Relaxed structures: Pm-3m LuMg(110) on I-42d SiO2(110)

4 cells of LuMg(110) on 3 of SiO2(110), with [001] along [001]; the film is strained by −1.2% and −1.6% in the plane and +0.7% along its normal. The learned potential PET-MAD placed the film on the substrate, for up to three pairs of terminations. DFT then relaxed up to 6 Å on each side of the interface, with the rest of the substrate held and the rest of the film rigid, and the same atoms of each slab alone.

The interface (20 Lu, 20 Mg, 66 O and 33 Si atoms), relaxed in r2SCAN+rVV10:
139
Lattice="-5.2997 5.0174 0 -4.4754 -10.0349 0 0 0 44.8" pbc="T T F"
O -3.749 -7.956 7.12
O -4.024 -2.938 7.12
O -4.299 2.079 7.12
Si -7.87 -2.54 7.975
Si -2.845 -2.54 7.975
Si -3.119 2.477 7.975
O -7.005 -6.091 8.254
O -7.28 -1.074 8.254
O -2.255 -1.074 8.254
O -7.041 -3.53 8.942
O -2.016 -3.53 8.942
O -2.291 1.488 8.942
Si -7.246 -5.047 9.465
Si -7.521 -0.03 9.465
Si -2.496 -0.03 9.465
O -8.75 -5.293 9.997
O -3.725 -5.293 9.997
O -4 -0.275 9.997
O -6.236 -5.298 10.692
O -6.51 -0.281 10.692
O -1.485 -0.281 10.692
Si -9.764 -5.018 11.218
Si -4.739 -5.018 11.218
Si -5.013 0 11.218
O -4.287 -8.507 11.706
O -4.562 -3.489 11.706
O -4.837 1.528 11.706
O -4.425 -6.001 12.457
O -4.7 -0.984 12.457
O -4.975 4.034 12.457
Si -4.613 -7.526 12.948
Si -4.888 -2.509 12.948
Si -5.162 2.509 12.948
O -6.125 -7.797 13.439
O -6.4 -2.779 13.439
O -1.375 -2.779 13.439
O -3.613 -7.797 14.185
O -3.888 -2.779 14.185
O -4.162 2.238 14.185
Si -7.4 -2.509 14.676
Si -2.375 -2.509 14.676
Si -2.65 2.509 14.676
O -6.938 -6.001 15.166
O -7.213 -0.984 15.166
O -2.188 -0.984 15.166
O -7.075 -3.492 15.912
O -2.05 -3.492 15.912
O -2.325 1.525 15.912
Si -7.263 -5.017 16.403
Si -2.238 -5.017 16.403
Si -2.513 0 16.403
O -8.775 -5.288 16.894
O -3.75 -5.288 16.894
O -4.025 -0.271 16.894
O -6.263 -5.288 17.639
O -6.537 -0.271 17.639
O -1.512 -0.271 17.639
Si -4.75 -5.017 18.13
Si -5.025 0 18.13
Si 0 0 18.13
O -4.288 -8.51 18.621
O -4.563 -3.492 18.621
O -4.837 1.525 18.621
O -4.425 -6.001 19.367
O -4.7 -0.984 19.367
O -4.975 4.034 19.367
Si -4.613 -7.526 19.858
Si -4.888 -2.509 19.858
Si -5.162 2.509 19.858
O -6.12 -7.889 20.301
O -1.371 -2.856 20.295
O -6.375 -2.72 20.476
O -3.611 -7.697 21.108
O -3.858 -2.771 21.074
O -4.163 2.243 21.085
Si -2.338 -2.521 21.538
Si -2.633 2.451 21.535
Si -7.419 -2.518 21.703
O -6.806 -6.056 21.973
O -2.023 -0.995 21.962
O -7.175 -1.086 22.432
O -7.263 -3.643 22.848
O -2.024 -3.48 22.794
O -2.367 1.482 22.787
Si -7.357 -5.202 23.228
Si -2.446 -0.067 23.22
Si -7.463 0.1 23.5
O -8.816 -5.771 23.613
O -3.969 -0.494 23.584
O -3.632 -5.039 24.163
O -6.337 -5.407 24.504
O -1.455 -0.259 24.481
Si -4.757 -6.219 24.595
O -6.288 0.126 24.681
Si -4.826 -0.779 24.956
Si -5.308 4.086 24.961
O -8.976 -4.785 25.981
O -4.117 0.361 26.067
O -4.835 -5.914 26.302
Lu -6.855 -5.209 26.718
Lu -5.94 1.35 26.665
Lu -4.209 -7.9 26.899
Mg -6.323 -2.079 27.238
Mg -3.699 -4.598 27.308
Lu -3.282 -1.319 27.269
Mg -2.951 1.699 27.298
Mg -5.314 4.161 27.604
Mg -5.354 -6.34 29.724
Mg -8.042 -3.942 29.682
Mg -1.708 -2.667 29.74
Mg -4.567 -0.024 29.735
Lu -7.565 -0.783 29.826
Lu -4.9 -3.216 29.865
Lu -1.43 0.525 29.869
Lu -3.928 2.986 29.937
Lu -4.067 -7.662 32.451
Lu -6.717 -5.154 32.451
Mg -3.611 -4.526 32.451
Mg -6.261 -2.018 32.451
Lu -3.154 -1.39 32.451
Lu -5.804 1.118 32.451
Mg -2.698 1.745 32.451
Mg -5.348 4.254 32.451
Mg -5.391 -6.408 34.984
Mg -8.041 -3.899 34.984
Mg -1.829 -2.645 34.984
Mg -4.479 -0.136 34.984
Lu -4.934 -3.272 35.138
Lu -7.584 -0.763 35.138
Lu -1.372 0.492 35.138
Lu -4.021 3 35.138
Lu -4.063 -7.659 37.516
Lu -6.713 -5.15 37.516
Lu -3.15 -1.387 37.516
Lu -5.8 1.121 37.516
Mg -3.608 -4.523 37.78
Mg -6.257 -2.014 37.78
Mg -2.695 1.749 37.78
Mg -5.345 4.258 37.78

The strained slab of Pm-3m LuMg(110) alone (20 Lu and 20 Mg atoms), relaxed in r2SCAN+rVV10:
40
Lattice="-5.2997 5.0174 0 -4.4754 -10.0349 0 0 0 24" pbc="T T F"
Mg -3.575 -4.384 6.546
Mg -6.225 -1.875 6.546
Mg -2.663 1.888 6.546
Mg -5.313 4.397 6.546
Lu -4.032 -7.52 6.902
Lu -6.682 -5.011 6.902
Lu -3.119 -1.248 6.902
Lu -5.769 1.261 6.902
Lu -4.901 -3.13 9.228
Lu -7.551 -0.621 9.228
Lu -1.338 0.633 9.228
Lu -3.988 3.142 9.228
Mg -5.357 -6.266 9.454
Mg -8.007 -3.757 9.454
Mg -1.795 -2.503 9.454
Mg -4.445 0.006 9.454
Lu -4.033 -7.521 12.001
Lu -6.683 -5.012 12.001
Mg -3.577 -4.385 12.001
Mg -6.227 -1.876 12.001
Lu -3.12 -1.249 12.001
Lu -5.77 1.26 12.001
Mg -2.664 1.887 12.001
Mg -5.314 4.396 12.001
Mg -5.357 -6.266 14.533
Mg -8.007 -3.758 14.533
Mg -1.795 -2.503 14.533
Mg -4.444 0.005 14.533
Lu -4.9 -3.13 14.688
Lu -7.55 -0.621 14.688
Lu -1.338 0.633 14.688
Lu -3.987 3.142 14.688
Lu -4.029 -7.518 17.065
Lu -6.679 -5.009 17.065
Lu -3.116 -1.246 17.065
Lu -5.766 1.263 17.065
Mg -3.573 -4.381 17.33
Mg -6.223 -1.872 17.33
Mg -2.661 1.891 17.33
Mg -5.311 4.4 17.33
